Relaxed surfaces of Ba4Ti6O13H (I4/mmm)

Miller indices refer to the conventional cell with roughly a = 4.0 Å, c = 37.9 Å. A slab's termination, or an adsorbate's site, needn't be the most stable one. Unless it was free, the lattice is the bulk crystal's, which may come from another functional.

A (001) slab (4 Ba, 1 H, 13 O and 6 Ti atoms), relaxed in r2SCAN:
24
Lattice="4.0118 0 0 0 4.0118 0 0 0 31.9853" pbc="T T F"
O 0 0 7.917
Ba 2.006 2.006 7.981
Ti 0 0 9.806
O 2.006 0 9.848
O 0 2.006 9.848
O 0 0 11.878
Ba 2.006 2.006 11.91
Ti 0 0 13.806
O 2.006 0 13.932
O 0 2.006 13.932
H 0 0 15.993
Ti 2.006 0 15.993
Ti 0 2.006 15.993
O 2.006 2.006 15.993
O 2.006 0 18.053
O 0 2.006 18.053
Ti 0 0 18.179
O 0 0 20.107
Ba 2.006 2.006 20.075
O 2.006 0 22.137
O 0 2.006 22.137
Ti 0 0 22.179
Ba 2.006 2.006 24.004
O 0 0 24.068

A (001) slab with Ba4Ti6O11H beyond the crystal's formula (16 Ba, 4 H, 50 O and 24 Ti atoms), relaxed in r2SCAN:
94
Lattice="5.6735 0 0 0 5.6735 0 0 0 50.8905" pbc="T T F"
O 0 0 7.923
Ba 2.837 0 7.957
Ba 0 2.837 7.957
Ti 0 0 9.794
O 1.45 1.45 9.781
O 4.223 1.45 9.781
O 1.45 4.223 9.781
O 4.223 4.223 9.781
Ti 2.837 2.837 10.063
O 0 0 11.827
O 2.837 2.837 11.876
Ba 2.837 0 11.986
Ba 0 2.837 11.986
Ti 0 0 13.83
O 1.412 1.412 13.92
O 4.262 1.412 13.92
O 1.412 4.262 13.92
O 4.262 4.262 13.92
Ti 2.837 2.837 13.952
H 0 0 15.975
O 2.837 0 16.003
Ti 1.425 1.425 15.987
Ti 4.248 1.425 15.987
O 0 2.837 16.003
H 2.837 2.837 15.984
Ti 1.425 4.248 15.987
Ti 4.248 4.248 15.987
O 1.416 1.416 18.055
O 4.257 1.416 18.055
O 1.416 4.257 18.055
O 4.257 4.257 18.055
Ti 0 0 18.189
Ti 2.837 2.837 18.176
O 0 0 20.102
Ba 2.837 0 20.082
Ba 0 2.837 20.082
O 2.837 2.837 20.116
O 1.417 1.417 22.123
O 4.257 1.417 22.123
O 1.417 4.257 22.123
O 4.257 4.257 22.123
Ti 0 0 22.171
Ti 2.837 2.837 22.158
Ba 2.837 0 24.013
Ba 0 2.837 24.015
O 0 0 24.088
O 2.837 2.837 24.086
O 2.837 0 26.803
O 0 2.837 26.804
Ba 0 0 26.878
Ba 2.837 2.837 26.875
Ti 2.837 0 28.719
Ti 0 2.837 28.733
O 1.42 1.417 28.767
O 4.253 1.417 28.767
O 1.42 4.257 28.767
O 4.253 4.257 28.767
Ba 0 0 30.809
O 2.837 0 30.789
O 0 2.837 30.775
Ba 2.837 2.837 30.808
Ti 2.837 0 32.702
Ti 0 2.837 32.714
O 1.42 1.416 32.835
O 4.253 1.416 32.835
O 1.42 4.257 32.835
O 4.253 4.257 32.835
O 0 0 34.887
H 2.837 0 34.915
Ti 1.412 1.425 34.903
Ti 4.262 1.425 34.903
H 0 2.837 34.907
O 2.837 2.837 34.887
Ti 1.412 4.248 34.903
Ti 4.262 4.248 34.903
Ti 0 2.837 36.938
O 1.425 1.412 36.97
O 4.249 1.412 36.97
O 1.425 4.262 36.97
O 4.249 4.262 36.97
Ti 2.837 0 37.06
Ba 0 0 38.905
Ba 2.837 2.837 38.905
O 0 2.837 39.014
O 2.837 0 39.063
Ti 0 2.837 40.828
Ti 2.837 0 41.097
O 1.387 1.45 41.109
O 4.287 1.45 41.109
O 1.387 4.223 41.109
O 4.287 4.223 41.109
Ba 0 0 42.934
Ba 2.837 2.837 42.934
O 2.837 0 42.967

A (001) slab with Ba4Ti2O8 beyond the crystal's formula (8 Ba, 1 H, 21 O and 8 Ti atoms), relaxed in r2SCAN:
38
Lattice="4.0118 0 0 0 4.0118 0 0 0 45.4373" pbc="T T F"
Ba 0 0 8.012
O 2.006 2.006 7.98
O 2.006 0 9.915
O 0 2.006 9.915
Ti 2.006 2.006 9.908
Ba 0 0 11.846
O 2.006 2.006 11.911
O 0 0 14.624
Ba 2.006 2.006 14.674
Ti 0 0 16.536
O 2.006 0 16.583
O 0 2.006 16.583
O 0 0 18.603
Ba 2.006 2.006 18.619
Ti 0 0 20.526
O 2.006 0 20.659
O 0 2.006 20.659
H 0 0 22.719
Ti 2.006 0 22.719
Ti 0 2.006 22.719
O 2.006 2.006 22.719
O 2.006 0 24.778
O 0 2.006 24.778
Ti 0 0 24.911
O 0 0 26.834
Ba 2.006 2.006 26.819
Ti 0 0 28.901
O 2.006 0 28.854
O 0 2.006 28.854
O 0 0 30.814
Ba 2.006 2.006 30.764
O 2.006 2.006 33.526
Ba 0 0 33.592
O 2.006 0 35.523
O 0 2.006 35.523
Ti 2.006 2.006 35.529
Ba 0 0 37.425
O 2.006 2.006 37.457
